Relaxed structures from a DFT study of the I2 stacking fault on (0001) in a random hcp Ru0.917Mo0.083 alloy

They can include metastable forms and reference structures, such as a clean host or a free molecule. Learned potentials proposed many of the starting structures, and made any amorphous part.

The alloy (Mo6Ru66), relaxed in r2SCAN:
72
Lattice="8.1434 -4.7016 0 0 9.4032 0 1.3572 0.7836 12.9268" pbc="T T T"
Mo 1.358 0.777 1.005
Ru 5.427 -1.57 1.069
Ru 8.153 -1.558 1.062
Ru 4.069 0.771 1.066
Ru 6.782 0.778 1.064
Ru 2.709 3.149 1.078
Ru 5.428 3.14 1.064
Ru 8.129 3.137 1.058
Ru 1.362 5.48 1.075
Ru 4.069 5.489 1.064
Ru 6.777 5.475 1.08
Ru 2.719 7.834 1.07
Ru 8.138 -3.12 3.187
Ru 4.061 -0.797 3.175
Ru 6.796 -0.788 3.178
Mo 2.723 1.579 3.24
Ru 5.443 1.581 3.186
Ru 8.149 1.574 3.176
Ru 1.343 3.919 3.194
Ru 4.089 3.917 3.176
Ru 6.79 3.91 3.181
Ru 2.712 6.273 3.189
Ru 5.432 6.268 3.205
Ru 1.361 8.608 3.199
Ru 5.413 -1.563 5.339
Ru 1.34 0.777 5.335
Ru 5.434 3.144 5.349
Ru 1.368 5.481 5.345
Ru 4.063 5.484 5.342
Ru 8.146 -1.577 5.354
Ru 4.08 0.77 5.361
Mo 6.786 0.782 5.363
Ru 8.136 3.146 5.361
Ru 2.711 3.152 5.371
Ru 6.787 5.473 5.361
Ru 2.72 7.831 5.364
Ru 8.149 -3.121 7.484
Ru 4.061 -0.789 7.465
Ru 6.793 -0.789 7.485
Ru 2.714 1.568 7.458
Ru 5.423 1.578 7.485
Ru 8.154 1.573 7.473
Ru 1.344 3.922 7.472
Ru 4.079 3.908 7.478
Ru 6.789 3.906 7.477
Ru 2.708 6.271 7.487
Mo 5.434 6.27 7.486
Ru 1.361 8.61 7.476
Ru 5.417 -1.57 9.636
Ru 8.115 -1.565 9.622
Ru 1.363 0.778 9.599
Ru 4.061 0.775 9.609
Ru 6.797 0.802 9.579
Mo 2.706 3.123 9.608
Ru 5.446 3.144 9.62
Ru 8.145 3.131 9.623
Ru 1.35 5.489 9.622
Ru 4.077 5.494 9.63
Ru 6.785 5.48 9.616
Ru 2.729 7.831 9.611
Ru 2.7 -0.009 11.827
Mo 5.435 0.022 11.848
Ru 1.318 2.344 11.848
Ru 5.429 4.703 11.843
Ru 6.794 -2.366 11.869
Ru 8.157 -0.009 11.861
Ru 4.098 2.374 11.863
Ru 6.793 2.364 11.857
Ru 2.711 4.714 11.851
Ru 8.156 4.709 11.861
Ru 1.373 7.041 11.869
Ru 4.053 7.033 11.86

The alloy (Mo6Ru66), relaxed in r2SCAN:
72
Lattice="8.1432 -4.7015 0 0 9.403 0 -1.3572 -0.7836 12.9267" pbc="T T T"
Ru 4.068 -2.355 1.099
Ru 6.783 -2.356 1.1
Ru 0.01 0.015 1.111
Ru 2.702 -0.002 1.099
Ru 5.422 -0.008 1.109
Ru 1.356 2.333 1.11
Ru 4.076 2.345 1.077
Ru 6.79 2.363 1.084
Ru -0.013 4.703 1.075
Mo 2.721 4.702 1.102
Ru 5.446 4.72 1.121
Ru 1.341 7.063 1.104
Ru 6.791 -3.909 3.243
Ru 2.71 -1.565 3.224
Ru 5.439 -1.575 3.229
Ru 1.363 0.788 3.249
Ru 4.068 0.794 3.238
Mo 6.795 0.791 3.19
Ru 0.002 3.127 3.234
Ru 2.716 3.125 3.24
Ru 5.415 3.133 3.235
Ru 1.366 5.504 3.24
Ru 0.011 7.838 3.242
Ru 4.076 5.488 3.254
Ru 2.711 -0.01 5.349
Ru 2.705 4.705 5.344
Ru 6.795 -2.357 5.354
Ru 4.051 -2.344 5.352
Ru -0.009 -0.001 5.357
Mo 5.414 -0.008 5.406
Ru 1.348 2.351 5.375
Ru 4.088 2.355 5.359
Ru 6.781 2.364 5.361
Ru 0.011 4.691 5.358
Ru 5.439 4.694 5.362
Ru 1.356 7.054 5.365
Ru 6.806 -3.908 7.521
Ru 2.701 -1.566 7.517
Ru 5.441 -1.575 7.544
Ru 1.358 0.778 7.532
Ru 4.059 0.786 7.533
Ru 6.795 0.786 7.509
Ru -0.005 3.131 7.522
Ru 2.721 3.127 7.499
Ru 5.424 3.123 7.532
Ru 1.353 5.494 7.534
Mo 4.07 5.486 7.533
Ru 0.011 7.84 7.527
Ru 6.781 -2.362 9.643
Ru 5.426 0.006 9.643
Ru 4.082 2.348 9.634
Ru 6.785 2.353 9.648
Ru 0.005 4.704 9.641
Ru 5.43 4.696 9.649
Ru 1.356 7.05 9.642
Ru 4.062 -2.342 9.653
Ru -0.016 -0.007 9.657
Ru 2.72 -0.011 9.653
Mo 1.356 2.351 9.655
Ru 2.709 4.705 9.657
Ru 6.803 -3.884 11.794
Ru 2.692 -1.578 11.782
Ru 5.442 -1.567 11.781
Ru 1.364 0.779 11.79
Ru 4.06 0.794 11.776
Ru 6.795 0.76 11.775
Ru -0.024 3.125 11.777
Ru 2.732 3.127 11.809
Mo 5.429 3.122 11.801
Ru 1.352 5.493 11.79
Ru 4.059 5.497 11.771
Ru 0.021 7.83 11.781

The alloy (Mo6Ru66), relaxed in r2SCAN:
72
Lattice="8.1432 -4.7015 0 0 9.403 0 0 -1.5672 12.9261" pbc="T T T"
Ru 6.808 -3.912 1.011
Ru 2.709 -1.571 1.002
Ru 8.12 -1.583 1.006
Ru 5.446 -1.549 1.01
Ru 1.337 0.775 1.016
Ru 4.068 0.793 1.016
Ru 6.777 0.799 0.997
Ru 2.707 3.119 0.998
Ru 5.415 3.099 1.031
Ru 1.35 5.498 1.018
Mo 4.079 5.493 1.008
Ru 0.01 7.822 1.019
Ru 8.135 -4.707 3.245
Ru 6.776 -2.358 3.235
Ru 6.778 2.366 3.248
Mo 0.056 4.715 3.183
Ru 4.075 -2.324 3.254
Ru 2.73 0.001 3.26
Ru 5.399 0.004 3.251
Ru 4.059 2.342 3.251
Ru 1.349 2.351 3.267
Ru 2.723 4.696 3.258
Ru 5.454 4.687 3.271
Ru 1.381 7.054 3.258
Ru 5.416 -3.131 5.381
Ru 1.352 -0.785 5.389
Ru 4.068 -0.792 5.387
Mo 6.782 -0.785 5.409
Ru 0.003 1.561 5.38
Ru 2.709 1.568 5.394
Ru 5.438 1.572 5.382
Ru 8.137 1.575 5.388
Ru 1.366 3.911 5.387
Ru 4.065 3.919 5.398
Ru 6.797 3.912 5.397
Ru 2.713 6.264 5.385
Ru 6.796 -2.358 7.528
Ru 4.062 -2.348 7.512
Ru 0.02 0.006 7.507
Ru 2.714 -0.007 7.505
Ru 5.419 -0.001 7.512
Ru 1.348 2.349 7.516
Ru 4.078 2.342 7.491
Ru 6.784 2.333 7.529
Ru 0.004 4.701 7.499
Ru 2.71 4.71 7.526
Mo 5.428 4.7 7.494
Ru 1.367 7.057 7.51
Ru 5.419 -3.12 9.684
Ru 8.139 -3.139 9.675
Ru 1.345 -0.79 9.679
Ru 4.075 -0.791 9.687
Ru 6.784 -0.776 9.662
Mo 2.707 1.565 9.676
Ru 5.442 1.567 9.663
Ru 1.36 3.921 9.672
Ru 4.07 3.926 9.694
Ru 6.786 3.913 9.669
Ru -0.001 6.27 9.685
Ru 2.719 6.275 9.665
Ru 4.063 -2.351 11.81
Ru 6.791 -2.344 11.793
Ru 0.017 0.007 11.791
Ru 2.712 -0.01 11.804
Ru 5.425 -0.009 11.787
Ru 8.139 -0.009 11.785
Ru 1.356 2.356 11.802
Ru 4.063 2.361 11.813
Mo 6.777 2.355 11.83
Ru 2.714 4.71 11.788
Ru 5.428 4.709 11.787
Ru 1.366 7.058 11.801

The alloy (Mo6Ru66), relaxed in r2SCAN:
72
Lattice="8.1432 -4.7015 0 0 9.403 0 1.3572 -0.7836 12.9245" pbc="T T T"
Ru 6.792 -3.912 1.023
Ru 2.71 -1.561 1.035
Ru 5.427 -1.558 1.015
Ru 8.138 -1.566 1.027
Ru 1.352 0.782 1.026
Ru 4.074 0.782 1.028
Ru 6.787 0.783 1.015
Ru 2.703 3.129 1.017
Ru 5.438 3.121 1.038
Ru 8.147 3.13 1.024
Ru 1.352 5.478 1.022
Mo 4.08 5.486 1.026
Ru 2.72 1.575 3.145
Ru 6.782 3.942 3.145
Ru 5.435 -3.108 3.173
Ru 8.149 -3.119 3.171
Ru 1.368 -0.772 3.167
Ru 4.087 -0.796 3.157
Ru 6.774 -0.791 3.153
Ru 5.41 1.554 3.169
Mo 8.142 1.613 3.153
Ru 1.38 3.912 3.154
Ru 4.046 3.899 3.17
Ru 2.714 6.261 3.175
Ru 6.79 -2.355 5.385
Ru 2.706 -0.028 5.402
Ru 5.433 0.005 5.39
Mo 8.138 -0.037 5.437
Ru 1.344 2.328 5.391
Ru 4.081 2.351 5.426
Ru 6.77 2.369 5.399
Ru 2.727 4.71 5.382
Ru 5.414 4.683 5.398
Ru 8.157 4.691 5.403
Ru 4.067 7.049 5.407
Ru 1.377 7.066 5.411
Ru 2.723 -1.564 7.544
Ru 5.421 -1.563 7.532
Ru 8.156 -1.568 7.547
Ru 1.376 0.791 7.534
Ru 4.072 0.775 7.535
Ru 6.784 0.783 7.541
Ru 2.704 3.139 7.534
Ru 5.435 3.129 7.537
Ru 8.142 3.121 7.539
Ru 1.358 5.482 7.544
Ru 4.065 5.492 7.546
Mo 6.785 5.483 7.529
Mo 4.064 2.345 9.633
Ru 8.145 4.696 9.645
Ru 4.082 -2.348 9.653
Ru 6.775 -2.341 9.66
Ru 2.705 -0.004 9.664
Ru 5.438 -0.006 9.667
Ru 8.142 0.006 9.662
Ru 1.351 2.338 9.67
Ru 6.802 2.347 9.659
Ru 2.718 4.705 9.657
Ru 5.423 4.71 9.686
Ru 1.36 7.052 9.668
Ru 6.783 -3.908 11.806
Ru 2.73 -1.557 11.819
Ru 5.417 -1.569 11.839
Ru 8.152 -1.567 11.821
Ru 1.373 0.798 11.835
Ru 4.071 0.774 11.834
Ru 6.78 0.778 11.822
Ru 2.708 3.136 11.823
Ru 5.416 3.14 11.845
Mo 8.128 3.139 11.837
Ru 1.356 5.473 11.826
Ru 4.065 5.501 11.824

The alloy (Mo6Ru66), relaxed in r2SCAN:
72
Lattice="8.1432 -4.7015 0 0 9.403 0 -1.3572 0.7836 12.9253" pbc="T T T"
Ru 5.421 -1.557 1.038
Ru 2.701 3.127 1.041
Ru 1.363 5.477 1.045
Ru 6.797 -3.917 1.06
Ru 2.716 -1.56 1.051
Ru 1.354 0.783 1.059
Ru 4.074 0.779 1.054
Ru 6.783 0.783 1.058
Ru 0.001 3.129 1.051
Ru 5.441 3.116 1.054
Mo 4.078 5.487 1.069
Ru 0.004 7.838 1.051
Ru 5.433 -3.133 3.173
Ru 1.371 -0.774 3.176
Ru 4.077 -0.783 3.177
Ru 6.794 -0.794 3.168
Ru 0.008 1.573 3.178
Ru 2.716 1.565 3.168
Ru 5.425 1.571 3.184
Ru 1.354 3.913 3.176
Ru 4.067 3.91 3.17
Ru 6.775 3.918 3.171
Mo 0.003 6.266 3.163
Ru 2.719 6.282 3.177
Ru 6.802 -3.914 5.312
Ru 5.43 -1.575 5.31
Ru 1.341 0.763 5.302
Ru 4.056 0.771 5.309
Ru 0.003 3.137 5.308
Ru 2.722 3.136 5.306
Ru 5.421 3.145 5.313
Ru 1.388 5.479 5.339
Ru 4.075 5.461 5.283
Ru 2.693 7.844 5.311
Ru 0.01 7.851 5.306
Mo 6.748 0.752 5.376
Mo 4.073 -2.33 7.55
Ru 6.811 -2.343 7.538
Ru -0.003 0.01 7.548
Ru 4.065 2.347 7.541
Ru 2.717 4.692 7.532
Ru 2.712 0.004 7.56
Ru 5.428 0.018 7.555
Ru 1.365 2.35 7.554
Ru 6.785 2.366 7.552
Ru 0.013 4.709 7.557
Ru 5.447 4.696 7.578
Ru 1.336 7.039 7.553
Ru 5.425 -3.132 9.682
Ru 1.361 -0.782 9.681
Ru 4.063 -0.777 9.694
Ru 6.77 -0.792 9.687
Ru -0.011 1.563 9.686
Ru 2.722 1.566 9.688
Ru 5.426 1.572 9.707
Mo 1.354 3.91 9.683
Ru 4.08 3.909 9.669
Ru 6.793 3.914 9.703
Ru -0.002 6.279 9.692
Ru 2.711 6.277 9.706
Ru 4.067 -2.345 11.802
Ru 6.802 -2.338 11.818
Ru 0.016 0.009 11.802
Ru 2.703 0.003 11.823
Ru 5.438 -0.002 11.814
Ru 1.357 2.342 11.815
Ru 4.067 2.347 11.805
Ru 6.782 2.338 11.828
Ru -0.012 4.701 11.811
Ru 2.704 4.709 11.825
Mo 5.414 4.705 11.809
Ru 1.352 7.065 11.802

The alloy (Mo6Ru66), relaxed in r2SCAN:
72
Lattice="8.1432 -4.7015 0 0 9.403 0 0 1.5672 12.9261" pbc="T T T"
Ru 5.42 -1.552 1.03
Ru 1.353 0.78 1.04
Ru 4.07 0.778 1.035
Ru 6.781 0.782 1.043
Ru 0.001 3.132 1.038
Ru 2.7 3.129 1.032
Ru 5.438 3.125 1.049
Ru 1.357 5.474 1.03
Mo 4.081 5.482 1.035
Ru 6.796 5.489 1.049
Ru 0.001 7.843 1.026
Ru 2.717 7.849 1.044
Ru 4.071 -0.783 3.199
Ru 6.793 -0.801 3.193
Ru 0.01 1.573 3.202
Ru 2.717 1.566 3.202
Ru 5.421 1.57 3.21
Ru 1.352 3.908 3.201
Ru 4.071 3.908 3.209
Ru 6.775 3.913 3.184
Mo 0.014 6.269 3.182
Ru 2.723 6.285 3.196
Ru 5.431 6.271 3.226
Ru 1.372 8.628 3.213
Ru 5.411 -1.566 5.326
Ru 1.352 0.787 5.324
Ru 4.062 0.777 5.328
Ru 0.005 3.132 5.324
Ru 2.706 3.13 5.319
Ru 5.443 3.145 5.324
Ru 8.142 3.145 5.322
Ru 1.363 5.469 5.331
Ru 4.068 5.486 5.312
Ru 6.793 5.478 5.324
Ru 2.718 7.841 5.328
Mo 6.778 0.782 5.365
Ru 4.066 3.892 7.442
Ru 4.067 -0.776 7.451
Ru 6.796 -0.785 7.484
Ru 0 1.571 7.462
Ru 2.711 1.568 7.462
Ru 5.403 1.576 7.48
Ru 1.348 3.915 7.466
Ru 6.785 3.905 7.468
Ru 0.019 6.269 7.454
Ru 2.698 6.292 7.457
Mo 5.423 6.251 7.475
Ru 1.378 8.624 7.463
Ru 6.799 -2.329 9.696
Ru 2.706 -0.007 9.703
Ru 5.447 0.008 9.688
Ru 8.127 -0.009 9.712
Ru 1.332 2.343 9.709
Ru 4.078 2.348 9.71
Ru 6.774 2.358 9.721
Mo 2.731 4.701 9.676
Ru 5.443 4.663 9.687
Ru 1.368 7.078 9.708
Ru 4.077 7.07 9.731
Ru 0.012 9.398 9.702
Ru 5.426 -1.557 11.848
Ru 1.372 0.789 11.836
Ru 4.069 0.783 11.844
Ru 6.791 0.779 11.843
Ru 0.013 3.139 11.84
Ru 2.715 3.132 11.84
Ru 5.42 3.128 11.841
Ru 1.354 5.483 11.839
Ru 4.056 5.49 11.843
Mo 6.772 5.493 11.839
Ru 2.71 7.843 11.831
Ru 8.138 3.126 11.851

The alloy (Mo6Ru66), relaxed in r2SCAN:
72
Lattice="8.1432 -4.7015 0 0 9.403 0 1.3572 0.7836 12.9267" pbc="T T T"
Mo 4.082 5.477 1.048
Ru 5.419 -1.556 1.064
Ru 8.145 -1.565 1.069
Ru 1.353 0.78 1.058
Ru 4.07 0.778 1.068
Ru 6.781 0.78 1.064
Ru 2.705 3.133 1.076
Ru 5.437 3.131 1.065
Ru 8.139 3.146 1.056
Ru 1.363 5.471 1.063
Ru 6.795 5.485 1.081
Ru 2.715 7.846 1.068
Mo 8.157 1.571 3.141
Ru 8.153 -3.124 3.196
Ru 4.068 -0.784 3.178
Ru 6.798 -0.797 3.174
Ru 2.719 1.568 3.189
Ru 5.424 1.574 3.195
Ru 1.357 3.907 3.19
Ru 4.074 3.907 3.195
Ru 6.769 3.915 3.172
Ru 2.724 6.292 3.193
Ru 5.434 6.275 3.213
Ru 1.372 8.627 3.196
Ru 5.406 -1.561 5.35
Ru 1.349 0.781 5.341
Ru 4.066 0.772 5.347
Ru 4.06 5.484 5.326
Ru 8.147 -1.576 5.351
Mo 6.773 0.777 5.406
Ru 2.705 3.136 5.365
Ru 5.442 3.141 5.359
Ru 8.139 3.145 5.354
Ru 1.366 5.471 5.359
Ru 6.796 5.473 5.354
Ru 2.718 7.839 5.366
Ru 8.152 -3.126 7.48
Ru 4.064 -0.781 7.472
Ru 6.794 -0.796 7.492
Ru 2.716 1.568 7.472
Ru 5.412 1.576 7.494
Ru 8.153 1.573 7.466
Ru 1.353 3.915 7.477
Ru 4.074 3.908 7.467
Ru 6.781 3.906 7.469
Ru 2.711 6.276 7.486
Mo 5.434 6.266 7.479
Ru 1.365 8.617 7.478
Ru 5.419 -1.569 9.636
Ru 8.143 -1.572 9.621
Ru 1.366 0.774 9.593
Ru 4.063 0.771 9.62
Ru 6.798 0.787 9.585
Mo 2.714 3.126 9.614
Ru 5.456 3.142 9.628
Ru 8.146 3.129 9.618
Ru 1.347 5.49 9.615
Ru 4.076 5.499 9.627
Ru 6.782 5.483 9.623
Ru 2.711 7.838 9.602
Ru 6.795 -2.334 11.85
Ru 2.736 0.014 11.849
Ru 5.401 4.686 11.834
Mo 8.121 4.722 11.839
Ru 4.059 7.062 11.842
Ru 5.423 0.013 11.864
Ru 8.154 -0.012 11.854
Ru 4.086 2.34 11.869
Ru 6.764 2.341 11.85
Ru 1.351 2.363 11.874
Ru 2.705 4.716 11.851
Ru 1.37 7.036 11.879
